Relaxed structures from a DFT study of an As dangling bond (backed by two Ga and one As) near the interface of Al2O3 on As-terminated GaAs(001)

They can include metastable forms and reference structures, such as a clean host or a free molecule. Learned potentials proposed many of the starting structures, and made any amorphous part.

A reaction's end (Al56As56Ga48H5O79, net moment 1 μB), relaxed in r2SCAN:
244
Lattice="11.3358 0 0 0 11.3358 0 -0.0883 -0.3394 31.3893" pbc="T T T"
As 9.693 3.466 0.003
As 3.575 3.531 0.262
As 1.093 6.524 0.288
As 7.546 7.301 0.306
As 0.849 0.358 0.391
H 0.027 5.467 0.514
As 10.317 9.978 0.608
As 4.762 10.066 0.804
As 6.408 0.486 1.052
Ga 8.527 5.232 1.385
Ga 11.158 2.459 1.625
Ga 5.295 2.624 1.749
Ga 2.656 5.239 1.706
Ga 0.006 8.026 1.853
Ga 5.87 8.109 1.893
Ga 2.69 10.955 1.931
Ga 8.487 10.905 2.082
As 7.022 3.912 2.988
As 9.798 6.619 3.128
As 4.2 6.687 3.066
As 1.273 3.813 3.17
As 4.058 1.122 3.314
As 9.887 1.118 3.283
As 1.388 9.437 3.303
As 7.099 9.477 3.477
Ga 5.612 5.275 4.504
Ga 8.374 2.534 4.576
Ga 11.228 5.248 4.578
Ga 2.846 8.032 4.644
Ga 2.654 2.507 4.711
Ga 8.508 7.981 4.731
Ga 11.281 10.935 4.653
Ga 5.563 10.998 4.675
As 7.015 1.082 6.032
As 4.187 3.907 6.011
As 9.811 3.882 6.046
As 1.359 6.641 6.013
As 1.319 1.015 6.103
As 6.985 6.63 6.063
As 4.181 9.525 6.062
As 9.888 9.501 6.068
Ga 5.587 2.486 7.444
Ga 8.439 10.954 7.439
Ga 11.223 2.445 7.472
Ga 2.776 5.282 7.472
Ga 8.416 5.264 7.496
Ga -0.017 8.089 7.452
Ga 5.611 8.115 7.464
Ga 2.766 10.94 7.496
As 9.834 1.024 8.895
As 4.2 1.051 8.869
As 1.342 3.853 8.872
As 7 3.858 8.903
As 4.184 6.718 8.887
As 9.863 6.705 8.862
As 1.358 9.504 8.894
As 7.031 9.539 8.871
Ga 8.421 2.447 10.314
Ga 2.774 2.452 10.298
Ga 5.61 5.315 10.301
Ga 11.261 5.279 10.285
Ga 2.777 8.119 10.328
Ga 8.456 8.12 10.29
Ga 11.261 10.917 10.292
Ga 5.632 10.986 10.289
As 1.358 0.999 11.676
As 4.194 3.909 11.701
As 9.806 3.911 11.71
As 1.35 6.672 11.716
As 7.051 6.707 11.728
As 9.836 9.525 11.737
As 4.207 9.576 11.691
As 7.049 1.033 11.755
Ga 11.223 2.421 13.009
Ga 5.657 2.54 13.103
Ga 11.234 8.056 13.115
Ga 5.656 8.19 13.079
Ga 2.805 10.976 13.14
Ga 2.771 5.283 13.163
Ga 8.42 5.302 13.239
Ga 8.462 10.95 13.214
As 1.328 3.741 14.434
As 9.925 1.068 14.54
As 4.232 1.163 14.482
As 4.261 6.786 14.5
As 1.354 9.467 14.463
As 7.009 9.515 14.617
As 7.008 3.865 14.682
As 9.88 6.7 14.666
Ga 11.204 5.011 15.908
Ga 2.806 8.156 15.925
Ga 0.088 10.956 15.902
Ga 5.639 11.113 15.904
Ga 2.774 2.473 15.985
Ga 5.464 5.289 16.024
Ga 8.513 2.415 16.08
Ga 8.517 8.201 16.12
As 1.896 6.04 17.016
As 9.555 10.127 17.141
As 3.683 10.182 17.155
As 1.831 0.596 17.395
As 3.679 4.318 17.436
As 7.023 1.007 17.542
As 10.101 3.573 17.508
As 7.034 6.676 17.5
H 5.926 2.093 17.718
H 1.407 6.262 18.436
Al 8.696 5.218 18.59
Al 10.05 9.855 19.407
Al 4.257 10.277 19.495
O 9.748 6.129 19.675
Al 6.414 7.41 19.717
O 10.92 8.345 19.951
O 5.09 8.752 20.013
O 5.319 0.305 20.09
O 8.428 10.163 20.126
O 8.19 4.367 20.164
O 2.26 7.514 20.214
O 2.595 10.332 20.178
Al 7.28 0.154 20.278
O 2.748 2.007 20.26
Al 1.497 0.59 20.4
O 5.494 3.27 20.423
O 5.148 6.274 20.445
Al 1.214 9.089 20.381
O 0.079 10.669 20.404
O 8.264 1.631 20.56
Al 4.463 1.815 20.573
O 0.276 1.982 20.6
O 0.37 4.648 20.604
Al 3.963 7.57 20.696
Al 7.256 3.095 20.829
O 2.862 4.707 20.792
Al 1.563 5.932 20.757
O 7.767 7.771 20.778
Al 1.553 3.29 20.925
Al 9.903 4.779 20.914
Al 9.61 7.439 20.906
Al 4.61 4.72 21.134
Al 9.999 1.688 21.278
Al 7.892 9.269 21.849
O 9.71 3.296 22.064
O 9.626 8.924 22.14
O 7.214 10.952 22.117
O 9.757 6.077 22.162
O 1.09 9.07 22.155
O 1.799 0.641 22.274
O 4.44 1.711 22.346
O 3.789 7.733 22.431
Al 10.959 10.143 22.359
O 10.161 0.423 22.48
O 1.335 6.387 22.48
O 7.023 2.932 22.609
O 1.516 3.471 22.865
O 4.869 4.561 22.851
Al 3.431 0.407 23.006
Al 2.093 7.921 23.005
O 4.164 10.259 22.972
O 6.704 8.545 23.151
Al 4.961 8.822 23.263
Al 8.59 3.095 23.423
Al 5.459 2.63 23.468
Al 1.392 1.832 23.557
Al 7.534 0.262 23.745
Al 1.323 5.083 23.68
Al 9.558 5.957 23.887
O 8.673 1.577 24.224
O 11.233 10.35 24.158
O 6.06 0.979 24.422
O 8.512 4.541 24.378
O 8.78 7.416 24.446
Al 10.089 0.441 24.495
O 2.792 1.159 24.482
O 8.679 10.449 24.545
O -0.002 1.852 24.571
Al 4.61 5.097 24.582
O 11.116 5.382 24.638
O 2.764 5.646 24.562
O 2.088 8.486 24.659
Al 6.766 7.699 24.803
O 4.954 8.274 24.939
O 4.902 3.346 24.95
O 6.31 5.971 25.003
Al 9.16 8.924 25.3
Al 0.821 9.547 25.361
Al 7.515 4.942 25.846
Al 3.518 9.062 25.811
O 4.345 10.635 26.014
Al 5.696 0.431 26.083
Al 2.923 0.579 26.168
O 7.612 8.573 26.239
Al 2.732 6.093 26.349
O 10.767 8.777 26.258
O 1.993 10.367 26.321
O 10.395 0.508 26.428
Al 0.024 2.01 26.357
O 4.16 5.116 26.462
Al 10.83 5.135 26.48
O 9.013 5.656 26.628
Al 4.683 3.441 26.73
O 1.747 1.884 26.775
O 4.5 1.566 26.883
O 6.521 3.908 26.944
O 1.146 5.638 26.95
O 10.63 3.473 26.959
O 3.172 7.733 26.962
O 7.061 0.211 27.065
Al 7.786 8.333 27.941
Al 11.172 8.64 28.057
Al 10.483 0.249 28.177
O 3.574 3.246 28.344
Al 8.859 5.709 28.424
O 7.373 6.719 28.446
Al 1.822 2.429 28.508
O 9.497 8.317 28.605
O 0.317 10.285 28.582
Al 7.18 -0.123 28.745
O -0.075 1.751 28.672
Al 6.691 3.841 28.728
O 10.573 5.478 28.67
O 1.075 7.616 28.688
Al 4.442 1.43 28.774
Al 2.976 7.749 28.758
O 8.379 4.125 28.94
Al 1.062 5.753 28.901
O 9.074 10.969 28.937
Al 10.615 3.522 29.034
O 5.277 -0.166 29.087
O 2.69 0.911 29.059
O 1.083 3.909 29.146
O 2.898 5.952 29.101
O 5.83 2.427 29.219
O 7.235 9.415 29.232
O 4.832 7.906 29.287
O 5.532 5.062 29.37
O 2.942 9.488 29.363
Al 3.846 4.517 29.625
Al 1.759 10.785 29.557
Al 6.075 6.699 29.732
Al 4.705 9.641 29.784
Al 8.969 9.484 29.946
H 6.692 1.743 29.955
O 7.448 1.018 30.152
H 8.258 1.479 30.518

A reaction's end (Al56As56Ga48H5O79, net moment 1 μB), relaxed in r2SCAN:
244
Lattice="11.3358 0 0 0 11.3358 0 -0.0883 -0.3394 31.3893" pbc="T T T"
H 5.786 1.276 0.046
As 9.621 3.417 0.021
As 3.568 3.564 0.293
As 1.074 6.537 0.283
As 0.828 0.339 0.352
As 7.486 7.242 0.365
H 0.007 5.475 0.495
As 10.268 9.983 0.515
As 4.712 10.003 0.743
As 6.214 0.498 1.281
Ga 8.505 5.212 1.38
Ga 11.128 2.442 1.613
Ga 2.608 5.277 1.735
Ga 11.285 8.05 1.815
Ga 5.808 8.088 1.897
Ga 2.641 10.911 1.874
Ga 5.154 2.854 1.967
Ga 8.58 10.843 2.135
As 7.027 3.956 3.073
As 9.775 6.622 3.125
As 4.159 6.693 3.111
As 1.239 3.812 3.17
As 4.001 1.096 3.308
As 9.879 1.133 3.318
As 1.344 9.433 3.296
As 7.063 9.478 3.46
Ga 8.354 2.524 4.625
Ga 5.581 5.313 4.565
Ga 11.204 5.264 4.587
Ga 2.602 2.531 4.736
Ga 2.795 8.041 4.658
Ga 8.499 7.991 4.727
Ga 11.267 10.933 4.668
Ga 5.548 10.993 4.7
As 4.162 3.905 6.032
As 1.331 6.644 6.033
As 1.299 1.015 6.123
As 6.989 1.078 6.06
As 9.794 3.896 6.062
As 6.974 6.666 6.086
As 4.147 9.529 6.072
As 9.867 9.506 6.08
Ga 5.565 2.489 7.468
Ga 11.202 2.459 7.49
Ga 2.75 5.287 7.492
Ga 8.4 5.279 7.513
Ga 5.587 8.135 7.485
Ga 11.294 8.093 7.47
Ga 2.751 10.946 7.518
Ga 8.421 10.952 7.46
As 9.817 1.029 8.905
As 4.183 1.056 8.89
As 1.323 3.858 8.89
As 6.983 3.868 8.911
As 4.166 6.724 8.896
As 9.845 6.711 8.882
As 1.339 9.508 8.904
As 7.011 9.547 8.891
Ga 2.758 2.459 10.316
Ga 8.406 2.456 10.325
Ga 5.596 5.324 10.311
Ga 11.244 5.286 10.303
Ga 2.76 8.125 10.34
Ga 8.438 8.125 10.307
Ga 11.246 10.923 10.304
Ga 5.618 10.995 10.31
As 1.343 1.003 11.685
As 4.182 3.917 11.708
As 9.791 3.916 11.72
As 1.338 6.678 11.726
As 7.036 6.712 11.738
As 9.823 9.531 11.746
As 4.192 9.58 11.701
As 7.038 1.041 11.767
Ga 11.212 2.426 13.017
Ga 5.646 2.55 13.112
Ga 11.224 8.063 13.124
Ga 5.644 8.197 13.089
Ga 2.793 10.982 13.15
Ga 2.763 5.291 13.173
Ga 8.407 5.309 13.248
Ga 8.453 10.956 13.224
As 1.321 3.746 14.435
As 9.918 1.071 14.544
As 4.222 1.17 14.482
As 4.253 6.793 14.507
As 1.347 9.47 14.469
As 7.002 9.52 14.621
As 6.998 3.873 14.686
As 9.87 6.705 14.669
Ga 11.199 5.017 15.907
Ga 2.803 8.165 15.933
Ga 0.081 10.958 15.907
Ga 5.636 11.125 15.902
Ga 2.766 2.479 15.988
Ga 5.459 5.298 16.032
Ga 8.504 2.418 16.079
Ga 8.511 8.207 16.126
As 1.887 6.05 17.013
As 9.549 10.131 17.143
As 3.687 10.19 17.156
As 1.829 0.598 17.393
As 3.668 4.327 17.436
As 7.019 1.016 17.534
As 10.102 3.571 17.498
As 7.035 6.677 17.501
H 5.922 2.104 17.702
H 1.394 6.276 18.429
Al 8.702 5.216 18.583
Al 10.058 9.851 19.408
Al 4.272 10.274 19.5
O 9.754 6.127 19.664
Al 6.421 7.409 19.723
O 10.932 8.339 19.94
O 5.099 8.748 20.012
O 5.339 0.301 20.09
O 8.203 4.359 20.15
O 8.432 10.149 20.12
O 2.761 2.008 20.231
O 2.273 7.514 20.203
O 2.605 10.329 20.161
Al 7.291 0.137 20.307
Al 1.509 0.587 20.38
O 5.507 3.267 20.406
O 5.158 6.275 20.445
Al 1.225 9.088 20.371
O 0.091 10.666 20.386
O 8.277 1.618 20.551
Al 4.473 1.814 20.559
O 0.291 1.981 20.585
O 0.384 4.652 20.586
Al 3.971 7.569 20.703
Al 7.269 3.086 20.812
O 2.875 4.709 20.769
Al 1.577 5.935 20.751
O 7.775 7.76 20.785
Al 1.57 3.293 20.898
Al 9.917 4.775 20.903
Al 9.623 7.434 20.899
Al 4.621 4.716 21.123
Al 10.016 1.678 21.267
Al 7.904 9.247 21.868
O 9.726 3.288 22.045
O 9.642 8.913 22.13
O 1.105 9.068 22.145
O 7.24 10.935 22.127
O 1.82 0.635 22.245
O 9.771 6.073 22.15
O 4.438 1.717 22.33
O 3.792 7.729 22.437
Al 10.974 10.128 22.367
O 10.18 0.41 22.47
O 1.354 6.389 22.474
O 7.04 2.93 22.588
O 1.546 3.479 22.834
O 4.875 4.555 22.838
O 4.193 10.256 22.91
Al 3.447 0.398 22.993
Al 2.097 7.926 23.015
O 6.711 8.535 23.166
Al 4.967 8.819 23.267
Al 5.483 2.615 23.446
Al 8.608 3.086 23.406
Al 1.41 1.836 23.511
Al 1.348 5.08 23.665
Al 7.553 0.244 23.761
Al 9.569 5.965 23.877
O 8.688 1.568 24.211
O 11.26 10.344 24.158
O 6.055 0.969 24.368
O 8.527 4.538 24.352
O 8.796 7.419 24.45
Al 10.116 0.435 24.479
O 2.785 1.156 24.459
O 0.009 1.888 24.507
Al 4.63 5.081 24.572
O 11.138 5.389 24.617
O 2.789 5.633 24.561
O 8.699 10.435 24.559
O 2.074 8.488 24.673
Al 6.762 7.691 24.826
O 4.972 3.345 24.938
O 4.946 8.26 24.938
O 6.314 5.956 25.009
Al 9.142 8.911 25.356
Al 0.798 9.542 25.406
Al 7.533 4.921 25.823
Al 3.502 9.042 25.813
O 4.299 10.628 25.923
Al 5.648 0.41 26.013
Al 2.906 0.578 26.15
Al 0.062 2.049 26.282
Al 2.755 6.07 26.348
O 7.601 8.524 26.27
O 10.747 8.78 26.31
O 10.48 0.53 26.364
Al 10.856 5.146 26.447
O 1.974 10.372 26.356
O 4.164 5.065 26.474
O 9.033 5.643 26.594
Al 4.748 3.414 26.718
O 4.471 1.553 26.831
O 1.764 1.919 26.768
O 10.658 3.486 26.918
O 6.578 3.872 26.944
O 1.164 5.637 26.942
O 6.974 0.161 27.002
O 3.19 7.705 26.966
Al 7.76 8.37 28.002
Al 10.497 0.28 28.112
Al 11.106 8.671 28.156
O 3.748 3.173 28.431
Al 8.878 5.662 28.377
Al 1.763 2.379 28.528
O 7.443 6.695 28.487
O 0.316 10.32 28.605
O 8.955 -0.129 28.688
Al 6.993 0.24 28.744
Al 4.469 1.419 28.742
O -0.077 1.769 28.673
Al 6.838 3.613 28.712
O 10.586 5.505 28.661
O 1.065 7.619 28.703
O 9.411 8.563 28.687
O 8.526 4.017 28.849
Al 3.003 7.72 28.768
Al 1.073 5.745 28.878
O 6.224 2.014 29.011
Al 10.573 3.518 29.004
O 5.172 -0.183 29.054
O 2.683 0.909 29.054
O 1.085 3.902 29.13
O 2.921 5.906 29.092
O 7.013 9.428 29.186
O 4.863 7.749 29.297
O 3.043 9.44 29.345
O 5.671 4.858 29.399
Al 1.835 10.728 29.517
Al 3.916 4.506 29.635
Al 6.132 6.558 29.736
Al 4.935 9.53 29.681
Al 8.673 9.941 29.928
O 7.603 0.026 30.579
H 8.116 0.811 30.865

A reaction's end (Al56As56Ga48H5O79, net moment 1 μB), relaxed in r2SCAN:
244
Lattice="11.3358 0 0 0 11.3358 0 -0.0883 -0.3394 31.3893" pbc="T T T"
As 10.197 4.045 0.232
As 3.759 3.582 0.306
As 1.256 6.649 0.287
As 7.494 7.311 0.328
As 0.855 0.398 0.399
H 11.271 5.228 0.38
As 6.637 0.566 0.486
As 10.284 10.054 0.597
As 4.873 10.181 0.735
Ga 5.492 2.437 1.735
Ga 2.774 5.307 1.704
Ga 8.534 5.479 1.68
Ga 11.3 2.473 1.75
Ga 0.064 8.123 1.801
Ga 5.873 8.23 1.893
Ga 2.786 11.008 1.884
Ga 8.423 11.064 1.995
As 7.062 3.933 3.032
As 4.255 6.775 3.092
As 1.393 3.893 3.203
As 9.916 6.782 3.23
As 4.134 1.146 3.311
As 9.89 1.174 3.277
As 1.456 9.511 3.274
As 7.155 9.581 3.443
Ga 5.663 5.345 4.516
Ga 8.443 2.607 4.616
Ga 11.312 5.306 4.616
Ga 0.005 11.009 4.622
Ga 2.772 2.566 4.716
Ga 2.883 8.103 4.651
Ga 5.626 11.042 4.678
Ga 8.547 8.134 4.763
As 7.067 1.139 6.043
As 4.262 3.975 6.035
As 1.42 6.713 6.038
As 1.386 1.084 6.08
As 9.879 3.949 6.068
As 7.05 6.708 6.055
As 4.231 9.585 6.068
As 9.959 9.606 6.088
Ga 5.65 2.541 7.461
Ga 11.292 2.497 7.475
Ga 2.833 5.34 7.488
Ga 8.469 5.336 7.5
Ga 0.029 8.157 7.465
Ga 5.657 8.169 7.467
Ga 2.813 11 7.491
Ga 8.491 11.03 7.459
As 4.246 1.106 8.871
As 9.891 1.089 8.906
As 1.395 3.907 8.879
As 7.058 3.92 8.908
As 4.238 6.773 8.898
As 9.911 6.766 8.87
As 1.41 9.565 8.899
As 7.079 9.594 8.87
Ga 2.819 2.499 10.305
Ga 8.47 2.503 10.323
Ga 11.304 5.328 10.289
Ga 5.657 5.362 10.308
Ga 2.82 8.17 10.333
Ga 8.493 8.17 10.295
Ga 5.673 11.033 10.289
Ga 11.305 10.965 10.298
As 1.399 1.045 11.679
As 4.238 3.952 11.704
As 9.851 3.96 11.718
As 1.391 6.717 11.717
As 7.093 6.753 11.732
As 4.249 9.623 11.694
As 9.876 9.57 11.738
As 7.091 1.078 11.753
Ga 11.258 2.456 13.013
Ga 5.691 2.574 13.105
Ga 11.265 8.092 13.116
Ga 5.688 8.228 13.081
Ga 2.838 11.015 13.142
Ga 2.806 5.319 13.164
Ga 8.453 5.341 13.245
Ga 8.494 10.985 13.214
As 1.363 3.775 14.433
As 9.956 1.096 14.538
As 4.262 1.198 14.482
As 4.294 6.82 14.497
As 1.385 9.5 14.457
As 7.039 9.548 14.617
As 7.039 3.898 14.68
As 9.909 6.736 14.67
Ga 11.229 5.039 15.903
Ga 2.834 8.185 15.918
Ga 0.115 10.979 15.901
Ga 5.663 11.142 15.902
Ga 2.8 2.501 15.99
Ga 5.489 5.316 16.021
Ga 8.534 2.433 16.076
Ga 8.538 8.23 16.126
As 1.918 6.071 17.004
As 9.582 10.151 17.143
As 3.708 10.202 17.151
As 1.855 0.615 17.393
As 3.7 4.351 17.435
As 7.038 1.03 17.538
As 10.132 3.585 17.493
As 7.051 6.685 17.5
H 5.941 2.117 17.707
H 1.431 6.304 18.419
Al 8.698 5.198 18.578
Al 10.038 9.828 19.41
Al 4.245 10.243 19.501
O 9.737 6.099 19.678
Al 6.395 7.374 19.724
O 10.903 8.314 19.949
O 5.067 8.711 20.015
O 5.314 0.27 20.091
O 8.184 4.32 20.137
O 8.405 10.113 20.112
O 2.24 7.48 20.226
O 2.575 10.296 20.167
Al 7.269 0.107 20.291
O 2.73 1.973 20.262
Al 1.48 0.555 20.401
O 5.475 3.23 20.413
Al 1.193 9.059 20.386
O 0.063 10.639 20.403
O 5.133 6.235 20.459
O 8.257 1.583 20.551
Al 4.445 1.775 20.576
O 0.259 1.947 20.597
O 0.355 4.617 20.608
Al 3.944 7.531 20.708
Al 7.243 3.049 20.799
O 2.842 4.669 20.799
Al 1.547 5.898 20.771
O 7.745 7.726 20.791
Al 1.533 3.254 20.928
Al 9.886 4.741 20.91
Al 9.594 7.406 20.907
Al 4.59 4.674 21.136
Al 9.985 1.643 21.275
Al 7.871 9.216 21.863
O 9.694 3.252 22.056
O 9.609 8.886 22.139
O 7.204 10.9 22.114
O 9.73 6.038 22.156
O 1.068 9.04 22.162
O 1.772 0.599 22.272
O 4.406 1.677 22.348
O 3.766 7.695 22.443
Al 10.937 10.106 22.381
O 10.144 0.385 22.487
O 1.326 6.355 22.492
O 7.009 2.881 22.575
O 1.478 3.429 22.873
O 4.833 4.487 22.855
O 4.139 10.221 22.931
Al 3.403 0.371 23.016
Al 2.071 7.897 23.015
O 6.678 8.506 23.165
Al 4.937 8.792 23.268
Al 8.566 3.041 23.405
Al 5.461 2.58 23.45
Al 1.338 1.783 23.553
Al 1.315 5.046 23.683
Al 7.503 0.2 23.751
Al 9.514 5.92 23.878
O 8.63 1.527 24.221
O 11.203 10.312 24.185
O 6.009 0.904 24.375
O 8.479 4.489 24.353
O 8.744 7.381 24.44
Al 10.04 0.388 24.522
O 2.737 1.128 24.482
O -0.042 1.782 24.591
Al 4.616 5.028 24.59
O 11.092 5.37 24.611
O 2.769 5.586 24.571
O 8.65 10.392 24.554
O 2.053 8.463 24.673
Al 6.737 7.645 24.821
O 4.923 8.221 24.939
O 5.07 3.319 24.973
O 6.281 5.915 25.019
Al 9.106 8.868 25.34
Al 0.77 9.499 25.402
Al 7.481 4.85 25.837
Al 3.482 8.985 25.806
O 4.234 10.582 25.926
Al 5.609 0.337 26.018
Al 2.847 0.535 26.165
O 7.57 8.487 26.267
O 10.713 8.735 26.294
Al -0.029 1.966 26.369
Al 10.816 5.146 26.427
Al 2.745 6.017 26.36
O 1.897 10.339 26.394
O 10.28 0.506 26.484
O 4.143 4.998 26.477
O 8.976 5.614 26.569
O 4.428 1.507 26.814
O 1.687 1.852 26.806
Al 4.801 3.374 26.757
O 10.63 3.482 26.898
O 1.134 5.619 26.915
O 6.961 -0.009 26.973
O 6.598 3.841 27.044
O 3.162 7.666 26.966
Al 7.705 8.405 27.999
Al 11.084 8.694 28.118
Al 10.28 0.315 28.26
Al 8.819 5.631 28.339
O 3.682 3.129 28.427
Al 1.756 2.39 28.533
O 7.433 6.727 28.511
O 10.543 5.54 28.594
O 9.385 8.636 28.64
Al 6.871 0.112 28.707
Al 4.399 1.359 28.717
O 11.132 1.794 28.694
O 1.01 7.615 28.666
O 0.165 10.356 28.66
O 8.599 3.947 28.82
Al 1.026 5.74 28.831
Al 2.927 7.703 28.761
O 6.15 1.889 28.88
Al 6.854 3.519 28.898
Al 10.519 3.547 28.874
O 5.055 -0.29 28.952
O 8.771 0.034 29.129
O 2.615 0.89 29.075
O 1.023 3.904 29.089
O 2.867 5.886 29.05
O 7.074 9.51 29.234
O 5.596 4.903 29.3
O 4.8 7.783 29.292
O 2.882 9.416 29.386
Al 3.878 4.492 29.601
Al 1.712 10.748 29.551
Al 6.069 6.57 29.716
Al 4.695 9.531 29.756
Al 8.742 9.766 29.991
O 7.056 3.334 30.799
H 7.865 3.695 31.218
H 6.265 3.591 31.322

A reaction's end (Al56As56Ga48H5O79, net moment 1 μB), relaxed in r2SCAN:
244
Lattice="11.3358 0 0 0 11.3358 0 -0.0883 -0.3394 31.3893" pbc="T T T"
As 9.623 3.367 0.021
H 2.804 2.79 0.218
As 1.07 6.53 0.288
As 1.091 0.481 0.402
As 3.895 3.842 0.388
As 7.462 7.145 0.359
H 0.022 5.455 0.515
As 10.141 10.003 0.551
As 4.874 10.059 0.717
As 6.528 0.485 1.045
Ga 8.522 5.158 1.405
Ga 11.185 2.381 1.58
Ga 2.601 5.378 1.843
Ga 11.232 8.099 1.757
Ga 5.434 2.572 1.893
Ga 5.879 8.099 1.903
Ga 2.805 10.986 1.878
Ga 8.541 10.807 2.193
As 7.079 3.914 3.084
As 9.816 6.604 3.113
As 4.21 6.735 3.142
As 1.288 3.773 3.153
As 1.412 9.446 3.208
As 9.925 1.099 3.312
As 4.145 1.073 3.352
As 7.09 9.426 3.536
Ga 8.433 2.497 4.634
Ga 11.254 5.247 4.566
Ga 5.623 5.284 4.557
Ga 0.008 10.918 4.632
Ga 2.705 2.499 4.708
Ga 2.802 8.071 4.656
Ga 8.545 7.946 4.751
Ga 5.615 10.955 4.755
As 4.21 3.896 6.037
As 1.369 6.634 6.024
As 1.362 1.007 6.098
As 7.058 1.062 6.081
As 9.853 3.885 6.065
As 7.014 6.623 6.097
As 4.173 9.516 6.095
As 9.932 9.492 6.061
Ga 11.263 2.435 7.475
Ga 5.615 2.472 7.471
Ga 2.791 5.278 7.485
Ga 8.445 5.251 7.521
Ga -0.003 8.079 7.466
Ga 5.624 8.108 7.483
Ga 2.784 10.943 7.526
Ga 8.487 10.928 7.461
As 4.221 1.047 8.895
As 9.872 1.015 8.905
As 1.365 3.845 8.887
As 7.025 3.847 8.922
As 4.202 6.706 8.902
As 9.882 6.699 8.884
As 1.374 9.496 8.908
As 7.055 9.528 8.883
Ga 2.795 2.449 10.318
Ga 8.449 2.433 10.325
Ga 5.631 5.305 10.316
Ga 11.28 5.27 10.298
Ga 2.794 8.111 10.339
Ga 8.47 8.109 10.309
Ga 11.283 10.906 10.311
Ga 5.657 10.977 10.303
As 1.377 0.991 11.691
As 4.213 3.903 11.717
As 9.825 3.902 11.721
As 1.366 6.665 11.727
As 7.067 6.697 11.745
As 4.225 9.568 11.7
As 7.072 1.025 11.766
As 9.851 9.518 11.751
Ga 11.24 2.412 13.019
Ga 5.676 2.531 13.113
Ga 11.248 8.046 13.125
Ga 5.668 8.181 13.09
Ga 2.786 5.277 13.175
Ga 8.478 10.942 13.227
Ga 2.823 10.966 13.151
Ga 8.437 5.292 13.251
As 1.342 3.735 14.443
As 9.939 1.062 14.549
As 4.249 1.155 14.488
As 4.272 6.78 14.509
As 1.368 9.457 14.471
As 7.021 9.508 14.624
As 7.022 3.858 14.692
As 9.894 6.692 14.677
Ga 11.217 5.003 15.917
Ga 2.818 8.148 15.935
Ga 0.099 10.947 15.906
Ga 5.65 11.104 15.911
Ga 2.789 2.465 15.989
Ga 5.476 5.283 16.029
Ga 8.525 2.405 16.088
Ga 8.525 8.194 16.125
As 1.911 6.028 17.024
As 9.561 10.122 17.139
As 3.691 10.177 17.16
As 1.839 0.59 17.395
As 3.694 4.306 17.441
As 7.032 0.999 17.546
As 10.107 3.57 17.515
As 7.033 6.678 17.501
H 5.935 2.087 17.718
H 1.423 6.245 18.445
Al 8.693 5.216 18.584
Al 10.043 9.855 19.407
Al 4.251 10.278 19.502
O 9.739 6.13 19.67
Al 6.403 7.412 19.716
O 10.912 8.344 19.951
O 5.084 8.755 20.02
O 5.313 0.308 20.088
O 8.418 10.155 20.12
O 2.735 2.009 20.248
O 8.184 4.364 20.155
O 2.25 7.521 20.214
O 2.586 10.333 20.176
Al 7.274 0.147 20.278
Al 1.484 0.59 20.39
O 5.485 3.269 20.413
O 5.132 6.279 20.434
Al 1.203 9.094 20.381
O 0.07 10.671 20.394
O 8.256 1.625 20.557
Al 4.449 1.817 20.562
O 0.265 1.983 20.593
O 0.361 4.653 20.602
Al 3.952 7.576 20.7
Al 7.247 3.092 20.816
O 2.849 4.707 20.778
Al 1.554 5.937 20.751
O 7.754 7.765 20.782
Al 1.542 3.292 20.914
Al 9.895 4.778 20.909
Al 9.601 7.44 20.9
Al 4.597 4.722 21.117
Al 9.99 1.682 21.275
Al 7.881 9.259 21.855
O 9.704 3.292 22.057
O 9.615 8.919 22.138
O 7.21 10.943 22.114
O 9.749 6.08 22.154
O 1.077 9.076 22.157
O 1.782 0.64 22.261
O 4.415 1.717 22.335
O 3.773 7.737 22.436
Al 10.944 10.137 22.375
O 10.15 0.418 22.482
O 1.336 6.392 22.477
O 7.017 2.937 22.596
O 4.853 4.582 22.832
O 1.505 3.472 22.857
O 4.157 10.264 22.944
Al 3.411 0.407 22.997
Al 2.077 7.932 23.011
O 6.69 8.544 23.163
Al 4.947 8.827 23.263
Al 5.462 2.609 23.448
Al 8.584 3.092 23.413
Al 1.366 1.83 23.541
Al 7.527 0.25 23.744
Al 1.325 5.083 23.668
Al 9.55 5.975 23.876
O 8.654 1.574 24.219
O 11.216 10.345 24.176
O 6.035 0.968 24.38
O 8.513 4.548 24.358
Al 10.07 0.434 24.51
O 2.759 1.157 24.47
O 8.772 7.424 24.458
O -0.026 1.852 24.559
Al 4.607 5.098 24.56
O 11.117 5.398 24.619
O 2.763 5.638 24.57
O 8.662 10.442 24.563
O 2.055 8.493 24.67
Al 6.742 7.703 24.821
O 4.938 3.358 24.922
O 4.926 8.268 24.936
O 6.294 5.968 25.011
Al 9.124 8.919 25.353
Al 0.779 9.54 25.402
Al 7.522 4.941 25.822
Al 3.483 9.048 25.805
Al 5.644 0.401 26.026
O 4.28 10.63 25.959
Al 2.877 0.58 26.157
Al 0.002 2.029 26.339
O 7.572 8.546 26.264
O 10.731 8.787 26.312
O 10.373 0.53 26.439
Al 10.833 5.149 26.44
Al 2.725 6.075 26.356
O 1.942 10.375 26.359
O 4.139 5.071 26.482
O 9.018 5.659 26.61
Al 4.736 3.421 26.691
O 4.464 1.567 26.815
O 1.726 1.919 26.763
O 10.631 3.501 26.934
O 6.564 3.874 26.918
O 6.971 0.144 27.027
O 1.13 5.654 26.958
O 3.159 7.717 26.96
Al 7.717 8.424 27.996
Al 10.403 0.311 28.204
Al 11.099 8.718 28.152
O 3.707 3.18 28.415
Al 8.854 5.687 28.395
Al 1.735 2.394 28.508
O 7.432 6.75 28.495
O 9.386 8.639 28.646
Al 4.445 1.431 28.706
O 11.232 1.795 28.672
Al 6.812 3.63 28.688
O 10.556 5.515 28.715
O 1.036 7.649 28.706
O 0.263 10.365 28.658
Al 6.947 0.243 28.77
Al 2.965 7.757 28.756
O 8.873 -0.015 28.94
O 8.482 4.049 28.865
Al 1.037 5.771 28.905
O 5.139 -0.167 29.048
O 2.679 0.937 29.017
O 6.182 2.037 28.985
Al 10.556 3.543 29.049
O 1.085 3.914 29.148
O 2.894 5.944 29.073
O 7.023 9.507 29.217
O 5.636 4.891 29.33
O 4.848 7.787 29.267
O 3.004 9.468 29.359
Al 3.893 4.551 29.528
Al 1.812 10.784 29.564
Al 6.105 6.58 29.73
Al 4.868 9.555 29.683
Al 8.693 9.844 29.976
O 7.359 0.28 30.755
H 8.001 1.033 30.914
